Relaxed structures from a DFT study of the asymmetric 90° grain boundary (1 0 -3)/(-5 3 6) in Os2Al3-type Ru2Al3

They can include metastable forms and reference structures, such as a clean host or a free molecule. Learned potentials proposed many of the starting structures, and made any amorphous part.

A form of the boundary (192 Al and 128 Ru atoms), relaxed in r2SCAN:
320
Lattice="9.6763 0 -0.0022 2.2017 13.5443 0 -0.4286 1.7205 33.6921" pbc="T T T"
Al 8.34 0.152 0.185
Al 6.839 2.854 0.171
Al 5.356 5.564 0.188
Al 3.85 8.282 0.198
Al 2.359 10.986 0.2
Ru 5.95 0.595 0.815
Ru 4.448 3.31 0.813
Ru 2.962 6.02 0.805
Ru 1.449 8.736 0.821
Ru 9.639 11.437 0.827
Al 3.368 0.967 1.325
Al 1.883 3.658 1.327
Al 10.053 6.382 1.301
Al 8.554 9.09 1.339
Al 7.072 11.788 1.335
Ru 0.79 1.314 1.765
Ru 8.975 4.022 1.753
Ru 7.47 6.735 1.761
Ru 5.994 9.45 1.786
Ru 4.496 12.157 1.789
Al 8.049 1.752 2.312
Al 6.553 4.458 2.317
Al 5.064 7.183 2.335
Al 3.58 9.896 2.35
Al 2.081 12.589 2.34
Al 5.411 2.081 2.769
Al 3.914 4.779 2.784
Al 2.413 7.497 2.754
Al 10.594 10.211 2.787
Al 9.112 12.893 2.8
Ru 1.516 5.258 3.419
Ru 3.037 2.512 3.494
Ru 9.708 7.948 3.471
Ru 8.211 10.648 3.526
Ru 6.722 13.361 3.466
Al 8.569 5.639 3.813
Al 1.926 0.2 3.882
Al 0.463 2.814 3.864
Al 7.116 8.293 3.919
Al 5.64 10.99 3.937
Ru 8.991 0.509 4.294
Ru 7.506 3.211 4.259
Ru 5.981 5.92 4.286
Ru 4.538 8.658 4.309
Ru 3.005 11.34 4.318
Al 6.585 1.019 4.877
Al 5.06 3.63 4.927
Al 3.578 6.407 4.88
Al 2.099 9.101 4.888
Al 10.254 11.721 4.957
Al 2.424 4.082 5.409
Al 1 6.724 5.533
Al 9.157 9.306 5.504
Al 7.617 12.2 5.521
Al 4.058 1.161 5.556
Ru 9.632 4.454 5.782
Ru 5.125 12.538 6.011
Ru 8.21 7.052 6.081
Ru 1.633 1.724 6.174
Al 7.163 4.716 6.214
Ru 6.771 9.825 6.246
Al 2.606 12.953 6.239
Al 5.656 7.481 6.283
Al 8.687 2.074 6.367
Al 4.176 10.208 6.368
Ru 3.057 7.925 6.839
Ru 9.666 13.326 6.814
Ru 6.143 2.495 6.95
Ru 4.449 5.211 6.891
Ru 1.566 10.486 7.056
Al 3.691 2.97 7.368
Al 8.826 10.984 7.546
Al 0.908 3.481 7.74
Al 10.187 8.139 7.925
Al 6.268 11.572 7.986
Ru 9.309 5.616 8.132
Al 2.124 5.982 8.141
Al 7.455 7.959 8.335
Al 4.293 13.283 8.275
Ru 6.625 5.657 8.419
Ru 4.522 0.557 8.509
Al 11.163 12.538 8.511
Al 4.508 6.944 8.721
Ru 0.089 1.362 8.867
Al 7.184 1.062 8.952
Ru 2.588 8.675 9.276
Al 2.494 2.074 9.377
Al 5.294 2.884 9.36
Al 5.093 9.467 9.457
Ru 7.583 10.034 9.508
Ru 7.742 3.52 9.653
Al 10.112 10.38 9.732
Ru 3.214 4.487 9.84
Al 3.019 11.007 9.988
Al 0.572 4.104 10.14
Ru 5.335 11.863 10.255
Al 7.98 12.398 10.334
Al 8.23 5.888 10.438
Al 5.537 5.224 10.491
Ru 0.977 6.575 10.66
Ru 10.514 12.9 10.73
Al 3.294 13.555 10.802
Ru 6.162 7.602 10.866
Al 3.762 0.576 11.014
Al 3.487 7.089 11.123
Ru 6.124 1.301 11.21
Al 8.593 8.391 11.161
Al 8.754 1.83 11.395
Ru 1.653 2.381 11.623
Al 1.539 8.87 11.569
Al 4.077 3.097 11.829
Ru 3.956 9.572 11.818
Al 6.513 10.141 11.932
Al 6.762 3.564 12.035
Ru 9.107 10.672 12.067
Ru 9.102 4.344 12.301
Al 2.022 4.904 12.422
Al 1.833 11.394 12.429
Al 4.462 11.917 12.596
Ru 4.602 5.429 12.661
Ru 6.878 12.624 12.789
Al 7.033 6.138 12.863
Al 9.668 6.688 13
Al 9.437 13.158 13.039
Ru 2.391 13.737 13.176
Al 2.581 0.895 13.434
Ru 2.399 7.361 13.353
Al 5.018 7.92 13.49
Al 5.217 1.4 13.585
Ru 7.596 8.458 13.592
Ru 7.625 2.104 13.816
Al 9.993 9.19 13.916
Al 0.534 2.67 14.025
Al 2.979 9.687 14.133
Ru 3.131 3.229 14.168
Al 5.535 3.923 14.45
Ru 5.397 10.395 14.351
Al 7.974 10.951 14.498
Al 8.169 4.44 14.632
Ru 10.559 11.504 14.729
Ru 0.901 5.162 14.84
Al 3.285 12.233 14.973
Al 3.492 5.699 15.068
Al 5.943 12.721 15.131
Ru 6.091 6.257 15.202
Al 8.498 6.976 15.433
Ru 8.336 13.438 15.378
Al 10.926 13.991 15.556
Al 1.462 7.477 15.662
Ru 1.641 1.013 15.751
Ru 3.88 8.179 15.911
Al 4.041 1.722 15.982
Al 6.474 8.735 16.056
Al 6.689 2.216 16.159
Ru 9.058 9.293 16.239
Ru 9.091 2.929 16.397
Al 1.794 10.002 16.527
Al 2.008 3.496 16.575
Al 4.45 10.505 16.675
Ru 4.593 4.045 16.77
Ru 6.849 11.221 16.922
Al 6.992 4.761 17.017
Al 9.434 11.769 17.117
Al 9.648 5.264 17.165
Ru 2.351 12.337 17.295
Ru 2.384 5.973 17.453
Al 4.753 13.05 17.533
Al 4.968 6.531 17.636
Al 7.401 13.544 17.71
Ru 7.562 7.086 17.781
Ru 9.801 14.253 17.941
Al 9.979 7.789 18.03
Al 0.516 1.275 18.136
Ru 3.106 1.828 18.314
Al 2.944 8.29 18.259
Ru 5.351 9.009 18.49
Al 5.499 2.545 18.561
Al 7.949 9.567 18.624
Al 8.156 3.033 18.719
Ru 10.541 10.104 18.852
Ru 0.882 3.762 18.963
Al 3.273 10.826 19.06
Al 3.468 4.315 19.194
Al 5.907 11.343 19.242
Ru 6.045 4.871 19.341
Ru 8.311 12.037 19.524
Al 8.462 5.579 19.559
Al 10.907 12.596 19.667
Al 1.449 6.076 19.776
Ru 3.817 13.162 19.876
Ru 3.845 6.808 20.1
Al 6.225 13.866 20.107
Al 6.424 7.346 20.202
Ru 9.042 7.905 20.339
Al 8.861 14.371 20.258
Ru 9.051 1.529 20.516
Al 2.004 2.107 20.653
Al 1.774 8.578 20.692
Al 4.409 9.128 20.829
Ru 4.563 2.642 20.903
Ru 6.84 9.837 21.031
Al 6.979 3.349 21.095
Al 9.609 3.872 21.263
Al 9.42 10.362 21.27
Ru 2.34 10.922 21.391
Ru 2.335 4.594 21.625
Al 4.68 11.702 21.657
Al 4.929 5.125 21.76
Ru 7.486 5.694 21.874
Al 7.365 12.169 21.863
Al 9.903 6.396 22.123
Ru 9.789 12.885 22.069
Al 2.688 13.436 22.297
Al 2.849 6.875 22.531
Ru 5.318 13.965 22.482
Al 7.955 8.177 22.569
Al 7.679 14.69 22.677
Ru 5.28 7.664 22.826
Al 8.148 1.711 22.89
Ru 0.928 2.366 22.962
Ru 10.464 8.691 23.032
Al 5.905 10.042 23.201
Al 3.212 9.378 23.254
Al 3.462 2.868 23.358
Ru 6.107 3.402 23.437
Al 10.869 11.162 23.552
Al 8.423 4.259 23.704
Ru 8.228 10.779 23.852
Al 1.329 4.886 23.96
Ru 3.699 11.746 24.039
Ru 3.859 5.232 24.184
Al 6.349 5.799 24.235
Al 6.148 12.382 24.332
Al 8.948 13.192 24.315
Ru 8.854 6.591 24.416
Al 4.257 14.203 24.74
Ru 11.353 13.904 24.825
Al 6.934 8.322 24.971
Al 0.279 2.728 25.181
Ru 6.92 14.709 25.183
Ru 4.817 9.609 25.273
Al 7.149 1.983 25.416
Al 3.987 7.306 25.357
Al 9.318 9.283 25.551
Ru 2.133 9.65 25.56
Al 5.174 3.694 25.706
Al 1.255 7.127 25.767
Al 10.534 11.784 25.952
Al 2.616 4.282 26.146
Al 7.751 12.296 26.324
Ru 9.876 4.78 26.636
Ru 5.299 12.771 26.742
Ru 6.993 10.055 26.801
Ru 1.776 1.94 26.878
Ru 8.385 7.34 26.853
Al 7.265 5.058 27.324
Al 2.755 13.191 27.325
Ru 4.671 5.441 27.446
Al 5.786 7.785 27.409
Al 8.835 2.313 27.453
Al 4.279 10.55 27.478
Ru 9.809 13.542 27.518
Ru 3.232 8.214 27.611
Ru 6.317 2.728 27.681
Ru 1.81 10.812 27.91
Al 7.384 14.105 28.136
Al 3.825 3.066 28.171
Al 2.285 5.96 28.188
Al 10.442 8.541 28.159
Al 9.017 11.184 28.283
Al 1.187 3.544 28.735
Al 9.343 6.165 28.804
Al 7.864 8.859 28.812
Al 6.382 11.636 28.765
Al 4.857 14.247 28.815
Ru 8.437 3.926 29.374
Ru 6.904 6.608 29.383
Ru 5.461 9.346 29.406
Ru 3.936 12.055 29.433
Ru 2.451 14.756 29.398
Al 7.314 1.522 29.81
Al 5.802 4.276 29.755
Al 4.326 6.973 29.773
Al 10.979 12.451 29.828
Al 2.873 9.627 29.879
Ru 4.72 1.905 30.226
Ru 3.231 4.618 30.166
Ru 1.734 7.318 30.221
Ru 8.405 12.754 30.198
Ru 9.926 10.008 30.272
Al 2.33 2.372 30.892
Al 0.848 5.055 30.905
Al 9.029 7.769 30.938
Al 7.528 10.487 30.908
Al 6.031 13.185 30.923
Al 7.862 5.37 31.342
Al 9.36 2.677 31.352
Al 6.378 8.083 31.357
Al 4.889 10.808 31.375
Al 3.393 13.513 31.38
Ru 6.946 3.109 31.903
Ru 5.448 5.816 31.906
Ru 3.972 8.531 31.931
Ru 2.467 11.244 31.939
Ru 10.652 13.952 31.927
Al 4.37 3.478 32.357
Al 2.888 6.176 32.353
Al 1.389 8.884 32.391
Al 9.558 11.607 32.365
Al 8.073 14.299 32.367
Ru 1.803 3.828 32.865
Ru 9.993 6.53 32.871
Ru 8.48 9.246 32.887
Ru 6.994 11.956 32.879
Ru 5.492 14.671 32.877
Al 9.083 4.28 33.492
Al 7.592 6.984 33.494
Al 6.086 9.702 33.504
Al 4.603 12.412 33.521
Al 3.102 15.114 33.507

A form of the boundary (183 Al and 122 Ru atoms), relaxed in r2SCAN:
305
Lattice="9.6763 0 -0.005 2.2017 13.5443 -0.0021 -2.5284 2.0087 32.1858" pbc="T T T"
Al 8.35 0.159 0.2
Al 6.849 2.882 0.177
Al 5.35 5.569 0.193
Al 3.852 8.256 0.21
Al 2.371 10.98 0.214
Ru 5.945 0.635 0.841
Ru 4.455 3.319 0.848
Ru 1.465 8.717 0.849
Ru 9.637 11.436 0.813
Ru 2.976 5.995 0.876
Al 3.376 0.937 1.304
Al 1.878 3.66 1.292
Al 10.055 6.397 1.292
Al 8.562 9.089 1.31
Al 7.059 11.808 1.29
Ru 0.766 1.307 1.735
Ru 8.977 4.033 1.734
Ru 7.484 6.753 1.75
Ru 5.978 9.432 1.781
Ru 4.476 12.133 1.763
Al 8.019 1.762 2.293
Al 6.573 4.479 2.293
Al 5.048 7.153 2.345
Al 2.07 12.593 2.325
Al 3.557 9.845 2.362
Al 10.585 10.212 2.789
Al 9.108 12.917 2.759
Al 5.332 2.191 2.919
Al 2.444 7.436 2.864
Al 3.97 4.686 2.961
Ru 2.889 2.449 3.395
Ru 1.496 5.179 3.413
Ru 8.185 10.696 3.425
Ru 9.707 7.949 3.472
Ru 6.718 13.371 3.456
Al 8.617 5.613 3.849
Al 5.577 11.046 3.847
Al 0.378 2.851 3.878
Al 7.107 8.275 3.88
Al 4.106 13.659 3.882
Ru 7.508 3.227 4.231
Ru 9.001 0.536 4.258
Ru 6.046 5.934 4.258
Ru 4.459 8.576 4.348
Ru 2.989 11.333 4.296
Al 6.576 1.004 4.835
Al 2.044 9.064 4.917
Al 10.262 11.845 4.902
Al 3.742 6.202 5.155
Al 3.896 1.235 5.405
Al 2.382 3.915 5.365
Al 1.065 6.607 5.379
Al 9.067 9.576 5.395
Ru 4.842 3.567 5.522
Al 7.653 12.212 5.624
Ru 6.592 9.889 5.856
Ru 9.675 4.444 6.028
Ru 1.537 1.676 6.09
Al 7.117 4.739 6.083
Ru 8.257 7.16 6.103
Ru 5.171 12.502 6.094
Al 8.709 2.064 6.331
Al 4.035 10.163 6.35
Al 2.591 12.994 6.317
Al 5.687 7.488 6.387
Ru 9.739 13.44 6.779
Ru 1.598 10.604 6.871
Ru 3.043 7.809 6.986
Al 5.959 2.086 7.235
Al 10.305 8.363 7.238
Al 7.813 8.99 7.728
Al 3.635 3.437 7.771
Al 0.917 3.199 7.897
Al 5.987 10.926 8.033
Al 1.526 5.79 8.075
Ru 5.899 4.537 8.166
Al 8.496 5.196 8.176
Ru 8.403 11.474 8.156
Al 6.353 13.479 8.393
Ru 3.916 12.548 8.49
Al 1.327 12.215 8.633
Ru 4.08 6.228 8.68
Ru -0.391 1.157 9.051
Al 6.614 6.904 9.08
Ru 9.116 7.423 9.146
Al 8.93 13.875 9.064
Al 4.531 8.663 9.273
Al 1.943 8.142 9.361
Al 2.175 1.461 9.46
Ru 4.786 2.092 9.55
Al 7.17 2.904 9.643
Ru 6.862 9.366 9.88
Al 9.538 9.905 9.88
Ru 2.413 4.065 10.018
Ru 2.456 10.467 10.04
Al -0.022 3.371 10.218
Al 4.845 11.105 10.381
Al 7.453 11.736 10.446
Al 5.077 4.564 10.569
Ru 7.691 5.135 10.593
Al 0.442 5.882 10.759
Ru 9.875 12.377 10.804
Al 2.843 12.937 10.938
Al 3.046 6.349 11.005
Ru 5.453 13.442 11.072
Ru 5.402 7.126 11.278
Al 7.842 14.17 11.429
Al 8.281 1.186 11.474
Al 8.029 7.646 11.509
Ru 0.96 8.204 11.609
Ru 1.025 1.836 11.775
Al 3.37 8.911 11.828
Al 3.599 2.399 11.92
Ru 6.202 2.943 12.146
Al 5.978 9.434 12.164
Ru 8.415 10.16 12.299
Al 8.554 3.672 12.5
Al 1.552 4.176 12.518
Al 1.343 10.679 12.458
Ru 3.923 11.235 12.679
Ru 3.933 4.875 12.81
Al 6.338 11.963 12.905
Al 6.54 5.449 12.982
Al 8.97 12.451 13.143
Ru 9.152 5.993 13.155
Ru 1.701 13.186 13.302
Al 1.868 6.7 13.422
Al 4.31 13.714 13.493
Al 4.499 7.218 13.606
Ru 6.888 14.281 13.708
Al 7.106 1.451 13.94
Ru 6.924 7.908 13.86
Al 9.516 8.479 14.022
Al 0.079 1.933 14.13
Ru 2.431 9.028 14.2
Ru 2.47 2.666 14.33
Al 5.056 3.214 14.532
Al 4.822 9.745 14.504
Al 7.49 10.249 14.626
Ru 7.632 3.782 14.758
Ru 9.899 10.953 14.886
Al 0.372 4.488 14.958
Al 2.802 11.516 15.044
Al 3.014 4.986 15.159
Ru 5.394 12.072 15.248
Ru 5.43 5.694 15.374
Al 7.792 12.781 15.524
Al 8.03 6.263 15.576
Al 0.773 13.283 15.653
Ru 0.937 6.806 15.758
Ru 3.18 13.985 15.905
Al 3.338 7.535 15.996
Al 3.566 1.003 16.092
Al 5.995 8.016 16.189
Ru 6.153 1.566 16.279
Ru 8.396 8.745 16.427
Al 8.56 2.268 16.532
Al 1.303 9.288 16.609
Al 1.541 2.769 16.661
Ru 3.903 9.856 16.811
Ru 3.939 3.478 16.937
Al 6.318 10.565 17.026
Al 6.531 4.035 17.141
Al 8.961 11.063 17.227
Ru -0.566 4.597 17.298
Ru 1.701 11.768 17.427
Al 1.843 5.302 17.559
Al 4.51 5.806 17.68
Al 4.276 12.336 17.652
Ru 6.863 12.885 17.855
Ru 6.902 6.523 17.984
Al 9.254 13.617 18.054
Al -0.183 7.072 18.163
Al 2.227 14.099 18.245
Ru 2.409 7.643 18.325
Ru 2.445 1.27 18.476
Al 4.834 8.332 18.579
Al 5.023 1.837 18.692
Al 7.465 8.851 18.763
Ru 7.632 2.365 18.883
Al 0.363 3.1 19.042
Ru 0.18 9.558 19.03
Al 2.793 10.102 19.202
Al 2.995 3.588 19.28
Ru 5.4 10.676 19.374
Ru 5.41 4.315 19.506
Al 7.99 4.871 19.726
Al 7.781 11.375 19.666
Al 0.779 11.879 19.684
Ru 0.917 5.391 19.885
Al 3.355 6.116 20.021
Ru 3.131 12.607 20.039
Al 5.733 13.152 20.264
Al 5.963 6.639 20.357
Ru 8.308 13.714 20.41
Ru 8.373 7.347 20.575
Al 1.304 7.905 20.675
Al 1.052 14.364 20.711
Al 1.491 1.381 20.756
Ru 3.931 8.425 20.907
Ru 3.88 2.109 21.113
Al 6.49 2.613 21.246
Al 6.287 9.201 21.18
Ru -0.543 3.173 21.381
Al 8.891 9.669 21.426
Ru 1.642 10.416 21.592
Al 4.256 10.987 21.616
Al 1.879 3.815 21.739
Al 4.488 4.446 21.803
Al 9.354 12.179 21.966
Ru 6.877 5.084 22.145
Ru 6.92 11.486 22.167
Al -0.205 5.645 22.305
Ru 2.471 6.185 22.304
Al 2.163 12.647 22.542
Ru 4.547 13.459 22.634
Al 7.158 14.09 22.725
Al 7.39 7.408 22.824
Al 4.802 6.888 22.911
Ru 0.217 8.127 23.038
Al 0.403 1.675 23.12
Al 2.719 8.647 23.105
Ru 9.724 14.394 23.134
Ru 5.253 9.323 23.505
Al 8.006 3.336 23.552
Ru 5.417 3.003 23.695
Al 2.98 2.072 23.791
Ru 0.929 4.077 24.028
Al 0.837 10.355 24.008
Ru 3.434 11.014 24.019
Al 7.807 9.761 24.109
Al 3.346 4.625 24.151
Al 8.416 12.352 24.288
Al 5.698 12.114 24.414
Al 1.52 6.561 24.457
Al -0.972 7.187 24.947
Al 3.374 13.465 24.95
Ru 6.289 7.742 25.198
Ru 7.735 4.947 25.314
Ru -0.407 2.11 25.406
Al 5.298 5.388 25.835
Al 3.646 8.063 25.797
Al 6.742 2.557 25.868
Al 0.624 13.487 25.854
Ru 4.162 3.049 26.09
Ru 1.076 8.391 26.081
Al 2.216 10.811 26.102
Ru 7.796 13.874 26.094
Ru -0.342 11.107 26.157
Ru 2.741 5.662 26.329
Al 1.68 3.338 26.561
Ru 4.491 11.984 26.662
Al 0.266 5.975 26.79
Al 8.268 8.944 26.806
Al 6.951 11.635 26.82
Al 5.437 14.315 26.779
Al 5.591 9.349 27.029
Al -0.929 3.706 27.283
Al 7.289 6.487 27.267
Al 2.757 14.547 27.349
Ru 4.874 6.975 27.837
Ru 6.344 4.217 27.889
Ru 3.287 9.617 27.927
Ru 0.332 15.014 27.926
Ru 1.824 12.324 27.954
Al 5.227 1.892 28.303
Al 3.756 4.504 28.338
Al 2.226 7.276 28.304
Al 0.716 9.937 28.336
Al 8.954 12.7 28.306
Ru 2.615 2.18 28.729
Ru -0.374 7.602 28.712
Ru 1.148 4.854 28.76
Ru 7.837 10.371 28.772
Ru 6.444 13.102 28.789
Al 5.363 10.864 29.224
Al 6.889 8.115 29.32
Al 4.001 13.359 29.266
Al 0.224 2.634 29.425
Al -1.253 5.338 29.396
Al 5.776 5.705 29.823
Al 4.285 8.397 29.84
Al 7.263 2.958 29.859
Al 2.76 11.072 29.892
Al 1.314 13.789 29.892
Ru 4.857 3.417 30.422
Ru 3.355 6.119 30.404
Ru 1.849 8.798 30.435
Ru 8.566 14.244 30.449
Ru 0.356 11.517 30.451
Al 2.274 3.742 30.894
Al 0.77 6.462 30.875
Al -0.723 9.154 30.892
Al 7.455 11.891 30.893
Al 5.956 14.613 30.881
Ru 7.868 6.834 31.336
Ru 6.357 9.556 31.309
Ru 4.878 12.232 31.337
Ru 3.388 14.915 31.343
Ru -0.304 4.114 31.372
Al 6.962 4.571 31.97
Al 5.481 7.295 31.974
Al 3.983 9.982 31.991
Al 2.484 12.669 32.008
Al 0.983 15.392 31.985
